Relaxed structures from a DFT study of gaseous N2H; name: diazenyl radical

They can include metastable forms and fragments. An ion may have rearranged or come apart. Learned potentials proposed many of the starting structures.

The neutral form of the molecule with SMILES [N]=N (1 H and 2 N atoms, doublet), relaxed in ωB97X-D3(BJ):
3
pbc="F F F"
N 0.972 -0.183 0.02
N -0.048 0.383 -0.036
H -0.923 -0.2 0.016

The cation of the molecule with SMILES [N]=N (1 H and 2 N atoms, charge +1, singlet), relaxed in ωB97X-D3(BJ):
3
pbc="F F F"
N 1.068 0.055 -0.037
N -0.016 -0.001 0.001
H -1.052 -0.054 0.036

The anion of the molecule with SMILES [N]=N (1 H and 2 N atoms, charge -1, singlet), relaxed in ωB97X-D3(BJ):
3
pbc="F F F"
N 1.178 0.831 -0.054
N 0.278 1.446 -0.087
H -1.456 -2.277 0.141
